Relaxed structures: F-43m AlAs(110) on Cmc21 ZrGeTe4(010)

6 cells of AlAs(110) on 3 of ZrGeTe4(010), with [1-10] along [10-1]; the film is strained by −0.3% and −2.1% in the plane and +0.6% along its normal. The learned potential PET-MAD placed the film on the substrate, for up to three pairs of terminations. DFT then relaxed up to 6 Å on each side of the interface, with the rest of the substrate held and the rest of the film rigid, and the same atoms of each slab alone.

The interface (54 Al, 54 As, 18 Ge, 72 Te and 18 Zr atoms), relaxed in r2SCAN+rVV10:
216
Lattice="3.9951 11.0912 0 -11.9854 0 0 0 0 56" pbc="T T F"
Te -7.984 10.726 6.783
Te -3.989 10.726 6.783
Te 0.006 10.726 6.783
Te -7.988 2.08 8.021
Te -3.993 2.08 8.021
Te 0.002 2.08 8.021
Te -5.997 8.044 8.378
Te -2.002 8.044 8.378
Te 1.993 8.044 8.378
Zr -9.986 0.023 8.904
Zr -5.991 0.023 8.904
Zr -1.996 0.023 8.904
Te -9.989 4.697 10.023
Te -5.994 4.697 10.023
Te -1.999 4.697 10.023
Ge -7.992 7.691 10.139
Ge -3.997 7.691 10.139
Ge -0.002 7.691 10.139
Ge -9.988 2.131 10.823
Ge -5.993 2.131 10.823
Ge -1.998 2.131 10.823
Te -7.987 10.258 10.941
Te -3.992 10.258 10.941
Te 0.003 10.258 10.941
Zr -7.99 5.552 12.048
Zr -3.995 5.552 12.048
Zr 0 5.552 12.048
Te -7.99 2.52 12.567
Te -3.995 2.52 12.567
Te 0 2.52 12.567
Te -5.993 7.613 12.899
Te -1.998 7.613 12.899
Te 1.998 7.613 12.899
Te -9.988 5.219 14.232
Te -5.993 5.219 14.232
Te -1.998 5.219 14.232
Te -5.993 10.764 14.825
Te -1.998 10.764 14.825
Te 1.998 10.764 14.825
Te -9.988 2.068 16.158
Te -5.993 2.068 16.158
Te -1.998 2.068 16.158
Te -7.99 8.065 16.49
Te -3.995 8.065 16.49
Te 0 8.065 16.49
Zr -7.99 0.006 17.009
Zr -3.995 0.006 17.009
Zr 0 0.006 17.009
Te -7.99 4.695 18.142
Te -3.995 4.695 18.142
Te 0 4.695 18.142
Ge -5.993 7.665 18.241
Ge -1.998 7.665 18.241
Ge 1.998 7.665 18.241
Ge -7.99 2.119 18.944
Ge -3.995 2.119 18.944
Ge 0 2.119 18.944
Te -5.993 10.241 19.043
Te -1.998 10.241 19.043
Te 1.998 10.241 19.043
Zr -5.993 5.552 20.176
Zr -1.998 5.552 20.176
Zr 1.998 5.552 20.176
Te -9.988 2.52 20.694
Te -5.993 2.52 20.694
Te -1.998 2.52 20.694
Te -7.99 7.613 21.027
Te -3.995 7.613 21.027
Te 0 7.613 21.027
Te -7.99 5.219 22.36
Te -3.995 5.219 22.36
Te 0 5.219 22.36
Te -7.99 10.764 22.953
Te -3.995 10.764 22.953
Te 0 10.764 22.953
Te -7.99 2.068 24.286
Te -3.995 2.068 24.286
Te 0 2.068 24.286
Te -5.993 8.065 24.618
Te -1.998 8.065 24.618
Te 1.998 8.065 24.618
Zr -9.97 0.002 25.128
Zr -6.014 0.004 25.13
Zr -1.997 0.009 25.139
Te -1.991 4.698 26.22
Te -9.916 4.688 26.251
Te -6.012 4.703 26.346
Ge -7.998 7.678 26.386
Ge -3.985 7.663 26.356
Ge 0.005 7.689 26.363
Ge -9.935 2.111 27.069
Ge -6.039 2.111 27.101
Ge -1.984 2.132 27.065
Te -7.964 10.268 27.147
Te -0.029 10.263 27.137
Te -3.99 10.233 27.18
Zr 0.063 5.562 28.214
Zr -3.952 5.496 28.283
Zr -8.034 5.612 28.371
Te 1.951 7.788 28.748
Te -4.004 2.458 28.82
Te 0.04 2.488 28.814
Te -8.016 2.544 28.902
Te -1.984 7.493 29.248
Te -5.991 7.591 29.187
Te -1.86 4.876 30.235
Te 1.99 5.66 30.598
Te -5.938 5.259 30.655
As -10.71 0.882 32.592
As -8.029 8.291 32.62
As -1.406 10.257 32.624
As -4.093 2.861 32.667
As -2.861 6.705 32.867
As -9.104 4.427 32.959
Al -7.258 6.041 33.068
Al -2.277 4.393 33.161
Al -3.609 0.601 33.308
Al -6.262 9.733 33.32
Al -8.847 2.12 33.383
Al -0.946 8.028 33.355
Al 0.137 1.357 34.745
Al -5.158 3.218 34.848
As -0.597 3.691 34.807
Al 2.843 8.712 34.769
Al -2.479 10.55 34.834
Al 1.45 5.013 34.852
As 0.804 7.363 34.879
As 2.12 11.057 34.873
As -7.134 1.774 35.005
As -5.867 5.533 34.983
Al -3.894 6.947 35.015
As -4.565 9.273 34.976
Al -3.191 0.414 36.92
As -10.604 0.954 36.874
As -3.889 2.746 36.911
Al -1.86 4.103 36.906
As -9.245 4.61 36.913
Al -7.232 5.991 36.948
Al -0.512 7.809 36.928
As -7.914 8.325 36.893
As -1.217 10.128 36.911
Al -8.552 2.277 36.952
As -2.528 6.441 36.967
Al -5.906 9.719 36.964
Al 0.125 1.352 38.941
As -7.216 1.833 38.941
Al -5.202 3.201 38.941
As -0.557 3.681 38.941
Al 1.456 5.049 38.941
As -5.884 5.53 38.941
Al -3.871 6.898 38.941
As 0.775 7.378 38.941
Al 2.788 8.746 38.941
As -4.552 9.227 38.941
Al -2.539 10.595 38.941
As 2.106 11.075 38.941
Al -3.205 0.428 40.958
As -10.545 0.909 40.958
Al -8.532 2.276 40.958
As -3.886 2.757 40.958
Al -1.873 4.125 40.958
As -9.213 4.606 40.958
Al -7.2 5.974 40.958
As -2.555 6.454 40.958
Al -0.541 7.822 40.958
As -7.882 8.303 40.958
Al -5.868 9.671 40.958
As -1.223 10.151 40.958
Al 0.125 1.352 42.974
As -7.216 1.833 42.974
Al -5.202 3.201 42.974
As -0.557 3.681 42.974
Al 1.456 5.049 42.974
As -5.884 5.53 42.974
Al -3.871 6.898 42.974
As 0.775 7.378 42.974
Al 2.788 8.746 42.974
As -4.552 9.227 42.974
Al -2.539 10.595 42.974
As 2.106 11.075 42.974
Al -3.222 0.437 44.964
As -10.574 0.92 45.012
Al -8.549 2.285 44.964
As -3.916 2.768 45.012
Al -1.891 4.134 44.964
As -9.242 4.617 45.012
Al -7.218 5.982 44.964
As -2.584 6.465 45.012
Al -0.559 7.831 44.964
As -7.911 8.314 45.012
Al -5.886 9.68 44.964
As -1.252 10.162 45.012
As -7.212 1.835 46.974
As -0.553 3.683 46.974
As -5.88 5.532 46.974
As 0.778 7.38 46.974
As -4.548 9.229 46.974
As 2.11 11.077 46.974
Al 0.138 1.353 47.101
Al -5.189 3.202 47.101
Al 1.47 5.05 47.101
Al -3.857 6.899 47.101
Al 2.801 8.748 47.101
Al -2.526 10.596 47.101
Al -3.623 0.58 48.54
Al -8.95 2.429 48.54
Al -2.291 4.277 48.54
Al -7.618 6.126 48.54
Al -0.959 7.975 48.54
Al -6.286 9.823 48.54
As -10.718 0.974 49.246
As -4.06 2.822 49.246
As -9.387 4.671 49.246
As -2.728 6.519 49.246
As -8.055 8.368 49.246
As -1.396 10.216 49.246

The strained slab of F-43m AlAs(110) alone (54 Al and 54 As atoms), relaxed in r2SCAN+rVV10:
108
Lattice="3.9951 11.0912 0 -11.9854 0 0 0 0 30.24" pbc="T T F"
As -10.717 0.979 6.824
As -4.059 2.826 6.824
As -9.386 4.675 6.824
As -2.726 6.523 6.825
As -8.053 8.372 6.825
As -1.395 10.221 6.824
Al -3.611 0.581 7.52
Al -8.938 2.429 7.52
Al -2.28 4.276 7.52
Al -7.607 6.125 7.52
Al -0.948 7.975 7.52
Al -6.274 9.823 7.519
Al 0.14 1.357 8.976
Al -5.187 3.206 8.976
Al 1.472 5.054 8.977
Al -3.855 6.903 8.977
Al 2.804 8.752 8.977
Al -2.523 10.6 8.976
As -7.21 1.839 9.094
As -0.551 3.688 9.095
As -5.878 5.536 9.095
As 0.78 7.385 9.095
As -4.547 9.233 9.094
As 2.112 11.082 9.094
Al -3.219 0.441 11.11
As -10.573 0.925 11.062
Al -8.546 2.289 11.11
As -3.915 2.773 11.062
Al -1.888 4.138 11.11
As -9.241 4.621 11.062
Al -7.215 5.986 11.11
As -2.582 6.47 11.062
Al -0.556 7.835 11.11
As -7.91 8.319 11.062
Al -5.883 9.684 11.11
As -1.251 10.167 11.062
Al 0.123 1.36 13.103
As -7.217 1.84 13.103
Al -5.204 3.208 13.103
As -0.559 3.689 13.103
Al 1.454 5.057 13.103
As -5.886 5.537 13.103
Al -3.872 6.905 13.103
As 0.773 7.386 13.103
Al 2.786 8.754 13.103
As -4.554 9.234 13.103
Al -2.541 10.602 13.103
As 2.105 11.083 13.103
Al -3.207 0.435 15.119
As -10.547 0.916 15.119
Al -8.533 2.284 15.119
As -3.888 2.764 15.119
Al -1.875 4.132 15.119
As -9.215 4.613 15.119
Al -7.202 5.981 15.119
As -2.556 6.461 15.119
Al -0.543 7.829 15.119
As -7.883 8.31 15.119
Al -5.87 9.678 15.119
As -1.225 10.159 15.119
Al 0.123 1.36 17.136
As -7.217 1.84 17.136
Al -5.204 3.208 17.136
As -0.559 3.689 17.136
Al 1.454 5.057 17.136
As -5.886 5.537 17.136
Al -3.872 6.905 17.136
As 0.773 7.386 17.136
Al 2.786 8.754 17.136
As -4.554 9.234 17.136
Al -2.541 10.602 17.136
As 2.105 11.083 17.136
Al -3.224 0.444 19.125
Al -8.551 2.293 19.125
Al -1.892 4.141 19.125
Al -7.219 5.99 19.125
Al -0.561 7.838 19.125
Al -5.888 9.687 19.125
As -10.576 0.927 19.173
As -3.917 2.775 19.173
As -9.244 4.624 19.173
As -2.586 6.473 19.173
As -7.913 8.321 19.173
As -1.254 10.169 19.173
As -7.214 1.842 21.135
As -0.555 3.69 21.135
As -5.882 5.539 21.135
As 0.777 7.387 21.135
As -4.55 9.236 21.135
As 2.108 11.084 21.135
Al 0.136 1.361 21.263
Al -5.191 3.209 21.263
Al 1.468 5.058 21.263
Al -3.859 6.906 21.263
Al 2.799 8.755 21.263
Al -2.527 10.603 21.263
Al -3.625 0.588 22.701
Al -8.952 2.436 22.701
Al -2.293 4.285 22.701
Al -7.62 6.133 22.701
Al -0.961 7.982 22.701
Al -6.288 9.83 22.701
As -10.72 0.981 23.407
As -4.062 2.829 23.407
As -9.388 4.678 23.407
As -2.73 6.526 23.407
As -8.057 8.375 23.407
As -1.398 10.223 23.407
